Relaxed structures: AlSb/AlAs0.0625Sb0.9375 on GaSb(001)

Each layer is strained to the substrate's lattice, and an alloy is one quasirandom cell.

A superlattice of the two layers (Al48As2Sb46), relaxed in r2SCAN:
96
Lattice="8.6394 0 0 0 8.6394 0 0 0 37.1256" pbc="T T T"
Al 0.002 0 0.782
Al 4.318 0 0.782
Al 0.022 4.32 0.75
Al 4.298 4.32 0.75
Sb 2.16 0 2.338
Sb 6.48 0 2.33
Sb 2.16 4.32 2.33
Sb 6.48 4.32 2.292
Al 2.16 2.161 3.886
Al 6.48 2.165 3.874
Al 2.16 6.478 3.886
Al 6.48 6.474 3.874
Sb 4.322 2.162 5.437
Sb 8.637 2.162 5.437
Sb 4.322 6.477 5.437
Sb 8.637 6.477 5.437
Al 4.322 0 6.992
Al 8.638 0 6.992
Al 4.321 4.32 6.996
Al 8.639 4.32 6.996
Sb 2.16 0 8.55
Sb 6.48 0 8.55
Sb 2.16 4.32 8.551
Sb 6.48 4.32 8.551
Al 2.16 2.161 10.109
Al 6.48 2.16 10.106
Al 2.16 6.478 10.109
Al 6.48 6.479 10.106
Sb 4.322 2.162 11.664
Sb 8.637 2.162 11.664
Sb 4.322 6.477 11.664
Sb 8.637 6.477 11.664
Al -0.001 0 13.217
Al 4.32 0 13.217
Al 4.325 4.32 13.228
Al 8.634 4.32 13.228
Sb 2.16 0 14.767
Sb 6.48 0 14.773
Sb 2.16 4.32 14.771
Sb 6.48 4.32 14.808
Al 2.16 2.158 16.323
Al 2.16 6.482 16.323
Al 6.48 2.138 16.354
Al 6.48 6.501 16.354
Sb 0.019 2.136 17.894
Sb 4.301 2.136 17.894
Sb 0.019 6.504 17.894
Sb 4.301 6.504 17.894
Al 0.008 4.32 19.405
Al 4.312 4.32 19.405
Al 0.108 0 19.5
Al 4.211 0 19.5
Sb 6.48 0 20.941
Sb 6.48 4.32 20.947
As 2.16 0 20.951
Sb 2.16 4.32 20.956
Al 2.16 2.054 22.403
Al 2.16 6.585 22.403
Al 6.48 2.154 22.49
Al 6.48 6.485 22.49
Sb 0.022 2.143 24.003
Sb 4.298 2.143 24.003
Sb 0.022 6.496 24.003
Sb 4.298 6.496 24.003
Al 0.016 4.32 25.548
Al 4.304 4.32 25.548
Al 0.001 0 25.572
Al 4.319 0 25.572
Sb 2.16 0 27.118
Sb 6.48 0 27.118
Sb 2.16 4.32 27.116
Sb 6.48 4.32 27.117
Al 6.48 2.144 28.686
Al 2.16 2.16 28.663
Al 2.16 6.48 28.663
Al 6.48 6.495 28.686
Sb 0.017 2.138 30.231
Sb 4.303 2.138 30.231
Sb 0.017 6.501 30.231
Sb 4.303 6.501 30.231
Al 0.005 4.32 31.743
Al 4.314 4.32 31.743
Al 0.105 0 31.831
Al 4.214 0 31.831
As 2.16 0 33.28
Sb 6.48 0 33.275
Sb 2.16 4.32 33.291
Sb 6.48 4.32 33.286
Al 2.16 2.052 34.733
Al 2.16 6.587 34.733
Al 6.48 2.152 34.828
Al 6.48 6.487 34.828
Sb 0.025 2.14 36.335
Sb 4.294 2.14 36.335
Sb 0.025 6.499 36.335
Sb 4.294 6.499 36.335
